Relaxed structures: Fm-3m Pb(100) on F-43m CuCl(110)

10 cells of Pb(100) on 6 of CuCl(110), with [021] along [001]; the film is strained by +1.9% and −4.0% in the plane and +2.1% along its normal. The learned potential PET-MAD placed the film on the substrate, for up to three pairs of terminations. DFT then relaxed up to 6 Å on each side of the interface, with the rest of the substrate held and the rest of the film rigid, and the same atoms of each slab alone.

The interface (Cl72Cu72Pb50), relaxed in r2SCAN+rVV10:
194
Lattice="0 10.6583 0 -11.3048 0 0 0 0 48" pbc="T T F"
Cl -11.293 3.621 7.308
Cl -7.525 3.621 7.308
Cl -3.757 3.621 7.308
Cl -11.293 8.95 7.308
Cl -7.525 8.95 7.308
Cl -3.757 8.95 7.308
Cu -9.406 2.866 8.374
Cu -5.638 2.866 8.374
Cu -1.87 2.866 8.374
Cu -9.406 8.195 8.374
Cu -5.638 8.195 8.374
Cu -1.87 8.195 8.374
Cu -11.29 4.483 9.345
Cu -7.521 4.483 9.345
Cu -3.753 4.483 9.345
Cu -11.29 9.812 9.345
Cu -7.521 9.812 9.345
Cu -3.753 9.812 9.345
Cl -9.414 0.84 9.448
Cl -5.646 0.84 9.448
Cl -1.877 0.84 9.448
Cl -9.414 6.169 9.448
Cl -5.646 6.169 9.448
Cl -1.877 6.169 9.448
Cu -9.425 2.542 10.915
Cu -5.656 2.542 10.915
Cu -1.888 2.542 10.915
Cu -9.425 7.871 10.915
Cu -5.656 7.871 10.915
Cu -1.888 7.871 10.915
Cl -7.537 3.783 11.48
Cl -3.769 3.783 11.48
Cl -0.001 3.783 11.48
Cl -7.537 9.112 11.48
Cl -3.769 9.112 11.48
Cl -0.001 9.112 11.48
Cu -7.536 0 13.169
Cu -3.768 0 13.169
Cu 0 0 13.169
Cl -9.421 1.332 13.169
Cl -5.652 1.332 13.169
Cl -1.884 1.332 13.169
Cu -7.536 5.329 13.169
Cu -3.768 5.329 13.169
Cu 0 5.329 13.169
Cl -9.421 6.661 13.169
Cl -5.652 6.661 13.169
Cl -1.884 6.661 13.169
Cu -9.421 2.665 15.053
Cu -5.652 2.665 15.053
Cu -1.884 2.665 15.053
Cl -7.536 3.997 15.053
Cl -3.768 3.997 15.053
Cl 0 3.997 15.053
Cu -9.421 7.994 15.053
Cu -5.652 7.994 15.053
Cu -1.884 7.994 15.053
Cl -7.536 9.326 15.053
Cl -3.768 9.326 15.053
Cl 0 9.326 15.053
Cu -7.536 0 16.937
Cu -3.768 0 16.937
Cu 0 0 16.937
Cl -9.421 1.332 16.937
Cl -5.652 1.332 16.937
Cl -1.884 1.332 16.937
Cu -7.536 5.329 16.937
Cu -3.768 5.329 16.937
Cu 0 5.329 16.937
Cl -9.421 6.661 16.937
Cl -5.652 6.661 16.937
Cl -1.884 6.661 16.937
Cu -9.421 2.665 18.821
Cu -5.652 2.665 18.821
Cu -1.884 2.665 18.821
Cl -7.536 3.997 18.821
Cl -3.768 3.997 18.821
Cl 0 3.997 18.821
Cu -9.421 7.994 18.821
Cu -5.652 7.994 18.821
Cu -1.884 7.994 18.821
Cl -7.536 9.326 18.821
Cl -3.768 9.326 18.821
Cl 0 9.326 18.821
Cu -7.536 0 20.705
Cu -3.768 0 20.705
Cu 0 0 20.705
Cl -9.421 1.332 20.705
Cl -5.652 1.332 20.705
Cl -1.884 1.332 20.705
Cu -7.536 5.329 20.705
Cu -3.768 5.329 20.705
Cu 0 5.329 20.705
Cl -9.421 6.661 20.705
Cl -5.652 6.661 20.705
Cl -1.884 6.661 20.705
Cu -9.421 2.665 22.59
Cu -5.652 2.665 22.59
Cu -1.884 2.665 22.59
Cl -7.536 3.997 22.59
Cl -3.768 3.997 22.59
Cl 0 3.997 22.59
Cu -9.421 7.994 22.59
Cu -5.652 7.994 22.59
Cu -1.884 7.994 22.59
Cl -7.536 9.326 22.59
Cl -3.768 9.326 22.59
Cl 0 9.326 22.59
Cl -5.675 1.158 24.328
Cl -9.197 6.407 24.267
Cl -2.109 6.445 24.298
Cl -1.762 1.179 24.37
Cl -5.668 6.656 24.421
Cl -9.423 1.339 24.465
Cu -0.009 5.711 24.626
Cu -8.453 9.931 24.605
Cu -3.753 10.651 24.624
Cu -6.991 4.767 24.678
Cu -4.392 4.767 24.675
Cu -11.036 10.298 24.661
Cu -10.017 7.967 25.601
Cu -5.714 2.803 25.856
Cu -1.308 7.691 25.939
Cu -1.733 2.613 26.126
Cu -5.532 8.16 26.221
Cl -11.255 4.034 26.311
Cu -9.402 2.697 26.369
Cl -3.544 9.203 26.367
Cl -7.536 9.184 26.485
Cl -3.69 3.83 26.576
Cl -7.527 3.939 26.662
Cl -0.05 9.369 26.683
Cl -9.394 6.64 27.71
Cl -5.701 1.207 27.8
Cu -3.667 0.295 27.887
Cl -1.794 6.407 27.905
Cl -5.508 6.546 27.879
Cl -1.716 1.326 28.029
Cl -9.539 1.186 28.077
Cu -7.561 10.604 28.39
Cu -11.111 5.283 28.547
Cu -3.736 5.101 28.769
Cu -7.536 6.399 29.034
Cu -9.26 10.351 30.117
Pb -4.17 2.701 30.31
Pb -1.055 3.704 30.352
Pb -6.991 8.838 30.444
Pb -9.198 4.668 30.486
Pb -10.442 7.862 30.517
Pb -7.478 1.824 30.618
Pb -3.681 9.952 30.628
Pb -0.513 0.395 30.676
Pb -2.619 6.764 30.829
Pb -5.761 5.452 30.852
Pb -9.216 10.075 32.931
Pb -5.808 0.37 33.036
Pb -10.305 2.555 32.963
Pb -0.244 5.649 33.041
Pb -2.489 1.4 33.132
Pb -8.268 6.888 33.066
Pb -4.833 7.817 33.144
Pb -3.56 4.567 33.235
Pb -1.294 8.884 33.194
Pb -7 3.607 33.353
Pb -0.207 0.38 35.629
Pb -8.121 1.446 35.629
Pb -4.729 2.512 35.629
Pb -1.338 3.578 35.629
Pb -9.251 4.644 35.629
Pb -5.86 5.71 35.629
Pb -2.468 6.775 35.629
Pb -10.382 7.841 35.629
Pb -6.99 8.907 35.629
Pb -3.599 9.973 35.629
Pb -5.862 0.378 38.241
Pb -2.471 1.444 38.241
Pb -10.384 2.509 38.241
Pb -6.992 3.575 38.241
Pb -3.601 4.641 38.241
Pb -0.21 5.707 38.241
Pb -8.123 6.773 38.241
Pb -4.732 7.838 38.241
Pb -1.34 8.904 38.241
Pb -9.254 9.97 38.241
Pb -0.209 0.38 40.66
Pb -8.122 1.446 40.66
Pb -4.731 2.512 40.66
Pb -1.339 3.578 40.66
Pb -9.253 4.644 40.66
Pb -5.861 5.71 40.66
Pb -2.47 6.775 40.66
Pb -10.383 7.841 40.66
Pb -6.992 8.907 40.66
Pb -3.6 9.973 40.66

The strained slab of Fm-3m Pb(100) alone (Pb50), relaxed in r2SCAN+rVV10:
50
Lattice="0 10.6583 0 -11.3048 0 0 0 0 24" pbc="T T F"
Pb -0.19 0.393 7.029
Pb -8.104 1.459 7.029
Pb -4.712 2.525 7.029
Pb -1.321 3.59 7.029
Pb -9.234 4.656 7.029
Pb -5.843 5.722 7.029
Pb -2.451 6.788 7.029
Pb -10.364 7.854 7.029
Pb -6.973 8.92 7.029
Pb -3.582 9.985 7.029
Pb -5.843 0.392 9.389
Pb -2.451 1.458 9.389
Pb -10.365 2.523 9.389
Pb -6.973 3.589 9.389
Pb -3.582 4.655 9.389
Pb -0.19 5.721 9.389
Pb -8.104 6.787 9.389
Pb -4.712 7.853 9.389
Pb -1.321 8.918 9.389
Pb -9.234 9.984 9.389
Pb -0.189 0.392 11.993
Pb -8.102 1.458 11.993
Pb -4.711 2.524 11.993
Pb -1.319 3.59 11.993
Pb -9.233 4.655 11.993
Pb -5.841 5.721 11.993
Pb -2.45 6.787 11.993
Pb -10.363 7.853 11.993
Pb -6.972 8.919 11.993
Pb -3.58 9.984 11.993
Pb -5.844 0.389 14.605
Pb -2.452 1.455 14.605
Pb -10.366 2.521 14.605
Pb -6.974 3.587 14.605
Pb -3.583 4.652 14.605
Pb -0.191 5.718 14.605
Pb -8.105 6.784 14.605
Pb -4.713 7.85 14.605
Pb -1.322 8.916 14.605
Pb -9.235 9.982 14.605
Pb -0.191 0.392 17.023
Pb -8.104 1.458 17.023
Pb -4.712 2.524 17.023
Pb -1.321 3.59 17.023
Pb -9.234 4.655 17.023
Pb -5.843 5.721 17.023
Pb -2.451 6.787 17.023
Pb -10.365 7.853 17.023
Pb -6.973 8.919 17.023
Pb -3.582 9.984 17.023
